Relaxed surfaces of MgPdTe (F-43m)

Miller indices refer to the conventional cell with roughly a = 6.3 Å. A slab's termination, or an adsorbate's site, needn't be the most stable one. Unless it was free, the lattice is the bulk crystal's, which may come from another functional.

A (100) slab (10 Mg, 10 Pd and 10 Te atoms), relaxed in r2SCAN:
30
Lattice="6.3609 0 0 0 6.3609 0 0 0 30.2221" pbc="T T F"
Pd 1.59 4.771 7.817
Te 6.218 0.142 8.607
Te 3.323 3.038 8.607
Mg 3.241 0.059 8.944
Mg 6.3 3.121 8.944
Pd 1.59 1.59 10.386
Pd 4.771 4.771 10.389
Mg 3.175 3.186 11.878
Mg 0.006 6.356 11.878
Te 0.008 3.187 11.962
Te 3.172 6.354 11.962
Pd 4.771 1.59 13.518
Pd 1.59 4.771 13.539
Mg 3.184 0 15.111
Te 6.355 0 15.111
Te 3.187 3.18 15.111
Mg 6.357 3.18 15.111
Pd 1.59 1.59 16.683
Pd 4.771 4.771 16.704
Mg 0.006 0.005 18.344
Te 3.172 0.006 18.26
Te 0.008 3.174 18.26
Mg 3.175 3.175 18.344
Pd 4.771 1.59 19.833
Pd 1.59 4.771 19.837
Mg 6.3 3.24 21.278
Mg 3.241 6.302 21.278
Te 3.323 3.322 21.615
Te 6.218 6.219 21.615
Pd 1.59 1.59 22.405

A (100) slab (5 Mg, 5 Pd and 5 Te atoms), relaxed in r2SCAN with the first 6 atoms held:
15
Lattice="4.4978 0 0 0 4.4978 0 0 0 28.6319" pbc="T T F"
Pd 0 2.249 11.931
Mg 0 0 13.521
Te 2.249 2.249 13.521
Pd 2.249 0 15.111
Te 0 0 16.701
Mg 2.249 2.249 16.701
Te 2.249 2.249 7.041
Mg 0 0 7.365
Pd 2.249 0 8.768
Mg 2.249 2.249 10.271
Te 0 0 10.379
Pd 0 2.249 18.239
Mg 0 0 19.764
Te 2.249 2.249 19.959
Pd 2.249 0 21.138

A (110) slab (7 Mg, 7 Pd and 7 Te atoms), relaxed in r2SCAN:
21
Lattice="4.4978 0 0 0 6.3609 0 0 0 27.8134" pbc="T T F"
Te 0 6.281 7.039
Pd 2.249 1.523 7.368
Mg 0 3.016 7.399
Te 2.249 3.224 9.397
Mg 2.249 6.33 9.394
Pd 0 4.827 9.469
Te 0 0.057 11.666
Pd 2.249 1.644 11.655
Mg 0 3.228 11.669
Mg 2.249 0.055 13.907
Te 2.249 3.233 13.907
Pd 0 4.83 13.907
Te 0 0.057 16.148
Mg 0 3.228 16.144
Pd 2.249 1.644 16.159
Pd 0 4.827 18.344
Te 2.249 3.224 18.416
Mg 2.249 6.33 18.419
Pd 2.249 1.523 20.446
Mg 0 3.016 20.414
Te 0 6.281 20.774

A (210) slab (10 Mg, 10 Pd and 10 Te atoms), relaxed in r2SCAN with the first 12 atoms held:
30
Lattice="6.3609 0 0 -3.1804 7.1117 0 0 0 27.8321" pbc="T T F"
Te 0 5.689 11.427
Mg 3.18 5.689 11.427
Pd -1.59 3.556 12.138
Te 0 1.422 12.849
Mg 3.18 1.422 12.849
Pd 1.59 6.4 13.56
Mg 0 4.267 14.272
Te 3.18 4.267 14.272
Pd 1.59 2.133 14.983
Mg 0 0 15.694
Te 3.18 0 15.694
Pd -1.59 4.978 16.405
Te 0.047 4.335 7.151
Mg 3.633 4.497 7.638
Pd 4.813 2.177 8.102
Te 0.076 0.054 8.435
Mg 0.026 7.008 8.582
Pd 1.675 5.002 9.369
Te 3.154 2.784 10.027
Mg 0.076 2.911 9.998
Pd 1.553 0.675 10.713
Mg 3.267 2.794 17.117
Te 0.04 2.895 17.121
Pd 4.801 0.702 17.728
Mg 0.165 5.688 18.435
Te 3.243 5.694 18.659
Pd 1.717 3.476 19.08
Mg 0.053 1.478 19.713
Te 3.511 1.659 20.13
Pd -1.337 6.812 20.188

A (331) slab (10 Mg, 10 Pd and 10 Te atoms), relaxed in r2SCAN with the first 12 atoms held:
30
Lattice="4.4978 0 0 2.2489 9.8027 0 0 0 28.1832" pbc="T T F"
Mg 4.498 4.127 11.538
Pd 2.249 2.58 11.903
Te 4.498 1.032 12.267
Mg 2.249 7.739 12.997
Pd 4.498 6.191 13.362
Te 2.249 4.643 13.727
Mg 2.249 1.548 14.456
Pd 0 0 14.821
Te 4.498 8.255 15.186
Mg 4.498 5.159 15.916
Pd 2.249 3.612 16.281
Te 4.498 2.064 16.645
Mg 4.498 2.73 7.637
Pd 2.249 1.348 7.835
Te 2.249 9.574 7.758
Mg 2.249 6.723 8.615
Pd 4.498 5.123 8.982
Te 2.249 3.6 9.302
Mg 2.249 0.397 10.196
Pd 2.249 8.756 10.483
Te 4.498 7.171 10.775
Mg 2.249 8.833 17.54
Pd 4.498 7.257 17.672
Te 2.249 5.729 18.005
Mg 2.249 2.414 18.926
Pd 4.498 1.043 19.212
Te 4.498 9.199 19.666
Mg 4.498 6.016 20.063
Pd 2.249 4.554 20.359
Te 4.498 3.222 21.046
